Relaxed structures from a DFT study of the reaction H* + H* → H2(g) (recombinative desorption) at two neighbouring top atoms (Al-H and Ga-H) on H-covered GaN(0001)

They can include metastable forms and reference structures, such as a clean host or a free molecule. Learned potentials proposed many of the starting structures, and made any amorphous part.

A slab (AlB3F9Ga47H18N48), relaxed in r2SCAN+rVV10 with the first 45 atoms held:
126
Lattice="11.0051 0 0 -5.5026 9.5307 0 0 0 25" pbc="T T F"
F 3.091 1.156 6
F 8.459 2.099 6
F -0.544 3.099 6
F -2.412 4.332 6
F 2.956 5.276 6
F 4.958 6.276 6
F 3.091 7.509 6
F -2.546 8.453 6
F -0.544 9.453 6
B 3.668 0 6.457
B -1.834 3.177 6.457
B 3.668 6.354 6.457
H 9.171 0 6.987
H 0.917 1.588 6.987
H 6.42 1.588 6.987
H 3.668 3.177 6.987
H 0.917 4.765 6.987
H 6.42 4.765 6.987
H -1.834 6.354 6.987
H -4.585 7.942 6.987
H 0.917 7.942 6.987
N 3.668 0 7.997
N 9.171 0 7.997
N 0.917 1.588 7.997
N 6.42 1.588 7.997
N -1.834 3.177 7.997
N 3.668 3.177 7.997
N 0.917 4.765 7.997
N 6.42 4.765 7.997
N -1.834 6.354 7.997
N 3.668 6.354 7.997
N -4.585 7.942 7.997
N 0.917 7.942 7.997
Ga 1.834 0 8.635
Ga 7.337 0 8.635
Ga -0.917 1.588 8.635
Ga 4.586 1.588 8.635
Ga 1.834 3.177 8.635
Ga 7.337 3.177 8.635
Ga -0.917 4.765 8.635
Ga 4.585 4.765 8.635
Ga -3.668 6.354 8.635
Ga 1.834 6.354 8.635
Ga -0.917 7.942 8.635
Ga 4.585 7.942 8.635
N 1.83 0 10.58
N 7.337 0 10.566
N -0.915 1.585 10.58
N 4.588 1.592 10.579
N 1.834 3.177 10.565
N 7.333 3.177 10.579
N -0.915 4.769 10.58
N 4.588 4.762 10.579
N -3.668 6.354 10.566
N 1.83 6.354 10.58
N -0.915 7.939 10.58
N 4.587 7.946 10.58
Ga 3.668 0 11.224
Ga 9.17 0 11.227
Ga 0.918 1.589 11.226
Ga 6.42 1.587 11.226
Ga -1.834 3.177 11.224
Ga 3.667 3.177 11.223
Ga 0.918 4.764 11.226
Ga 6.421 4.766 11.226
Ga -1.835 6.354 11.227
Ga 3.668 6.354 11.224
Ga -4.585 7.941 11.227
Ga 0.918 7.943 11.227
N 3.668 0 13.188
N 9.165 -0.001 13.163
N 0.92 1.594 13.162
N 6.423 1.583 13.162
N -1.834 3.177 13.187
N 3.661 3.177 13.157
N 0.92 4.76 13.162
N 6.423 4.771 13.162
N -1.84 6.355 13.163
N 3.668 6.354 13.188
N -4.583 7.937 13.163
N 0.92 7.948 13.162
Ga 1.807 0 13.807
Ga -0.904 1.565 13.806
Ga 4.599 1.611 13.801
Ga 7.31 3.177 13.806
Ga 4.6 4.743 13.801
Ga -0.904 4.789 13.806
Ga 1.807 6.354 13.807
Ga -0.904 7.92 13.808
Ga 4.599 7.965 13.808
Ga 7.337 0 13.855
Ga 1.832 3.177 13.854
Ga -3.668 6.354 13.855
N 1.81 0.001 15.765
N 7.334 0.003 15.764
N -0.9 1.569 15.763
N 4.58 1.637 15.764
N 1.871 3.177 15.766
N 7.313 3.177 15.764
N 4.58 4.717 15.764
N -0.9 4.785 15.763
N 1.81 6.353 15.765
N 7.334 6.351 15.764
N -0.907 7.93 15.767
N 4.596 7.955 15.767
Ga 3.669 0.012 16.045
Ga -1.833 3.177 16.042
Ga 3.67 6.343 16.044
Al 3.649 3.177 16.442
Ga 9.146 0 16.52
Ga 0.937 1.616 16.523
Ga 6.427 1.571 16.521
Ga 0.937 4.738 16.523
Ga 6.427 4.783 16.521
Ga -1.859 6.354 16.521
Ga -4.572 7.921 16.523
Ga 0.93 7.964 16.523
H 3.66 3.177 18.03
H 9.178 0.001 18.066
H 0.902 1.588 18.067
H 6.415 1.588 18.067
H 0.902 4.766 18.067
H 6.415 4.767 18.067
H -1.828 6.353 18.067
H -4.586 7.949 18.069
H 0.917 7.936 18.069

A slab (AlB3F9Ga47H16N48), relaxed in r2SCAN+rVV10 with the first 45 atoms held:
124
Lattice="11.0051 0 0 -5.5026 9.5307 0 0 0 25" pbc="T T F"
F 3.091 1.156 6
F 8.459 2.099 6
F -0.544 3.099 6
F -2.412 4.332 6
F 2.956 5.276 6
F 4.958 6.276 6
F 3.091 7.509 6
F -2.546 8.453 6
F -0.544 9.453 6
B 3.668 0 6.457
B -1.834 3.177 6.457
B 3.668 6.354 6.457
H 9.171 0 6.987
H 0.917 1.588 6.987
H 6.42 1.588 6.987
H 3.668 3.177 6.987
H 0.917 4.765 6.987
H 6.42 4.765 6.987
H -1.834 6.354 6.987
H -4.585 7.942 6.987
H 0.917 7.942 6.987
N 3.668 0 7.997
N 9.171 0 7.997
N 0.917 1.588 7.997
N 6.42 1.588 7.997
N -1.834 3.177 7.997
N 3.668 3.177 7.997
N 0.917 4.765 7.997
N 6.42 4.765 7.997
N -1.834 6.354 7.997
N 3.668 6.354 7.997
N -4.585 7.942 7.997
N 0.917 7.942 7.997
Ga 1.834 0 8.635
Ga 7.337 0 8.635
Ga -0.917 1.588 8.635
Ga 4.586 1.588 8.635
Ga 1.834 3.177 8.635
Ga 7.337 3.177 8.635
Ga -0.917 4.765 8.635
Ga 4.585 4.765 8.635
Ga -3.668 6.354 8.635
Ga 1.834 6.354 8.635
Ga -0.917 7.942 8.635
Ga 4.585 7.942 8.635
N 7.338 0 10.566
N -0.916 1.585 10.577
N 4.588 1.593 10.584
N 1.834 3.177 10.57
N 7.336 3.176 10.58
N -0.919 4.769 10.577
N 4.588 4.761 10.586
N -3.667 6.353 10.565
N 1.829 6.357 10.578
N -0.915 7.937 10.578
N 4.586 7.947 10.578
N -3.674 9.529 10.577
Ga 9.172 0.003 11.231
Ga 0.913 1.585 11.227
Ga 6.426 1.588 11.224
Ga -1.83 3.174 11.232
Ga 3.666 3.176 11.229
Ga 0.911 4.769 11.218
Ga 6.427 4.766 11.224
Ga -1.835 6.354 11.231
Ga 3.666 6.359 11.218
Ga 0.916 7.947 11.228
Ga 6.419 7.94 11.226
Ga -1.838 9.526 11.219
N 0.905 4.772 13.149
N 9.168 0 13.164
N 0.913 1.587 13.157
N 6.435 1.583 13.164
N -1.828 3.174 13.193
N 3.664 3.173 13.187
N 6.433 4.77 13.165
N -1.841 6.359 13.167
N 3.664 6.356 13.187
N 6.42 7.932 13.155
N 0.918 7.953 13.163
N -1.838 9.524 13.179
Ga 4.613 1.574 13.763
Ga 1.783 3.179 13.828
Ga 7.326 3.176 13.818
Ga -0.914 4.79 13.815
Ga 4.613 4.767 13.764
Ga 1.798 6.357 13.804
Ga -0.905 7.923 13.819
Ga 4.603 7.971 13.806
Ga -3.705 9.528 13.83
Ga -0.897 1.558 13.855
Ga -3.665 6.362 13.861
Ga 1.845 9.528 13.862
N 1.857 3.232 15.741
N 7.329 0.009 15.771
N -0.899 1.555 15.799
N 4.579 1.622 15.768
N 7.324 3.181 15.777
N 4.589 4.728 15.785
N -0.902 4.788 15.772
N 7.334 6.337 15.768
N 1.805 6.373 15.757
N -0.9 7.936 15.776
N 4.596 7.951 15.759
N -3.698 9.498 15.757
Al 3.629 3.173 16.021
Ga 3.655 6.363 16.036
Ga -1.804 3.159 16.074
Ga -1.869 9.525 16.079
Ga 9.16 0.006 16.531
Ga 6.45 1.575 16.521
Ga 0.932 4.757 16.521
Ga 6.457 4.781 16.532
Ga -1.856 6.358 16.523
Ga -4.572 7.923 16.523
Ga 0.93 7.974 16.53
Ga 0.995 1.596 16.9
H 6.354 1.61 18.067
H 6.374 4.742 18.078
H 0.953 4.835 18.065
H -1.835 6.358 18.071
H 0.919 7.938 18.076
H 6.384 7.875 18.068
H 3.626 9.455 18.076
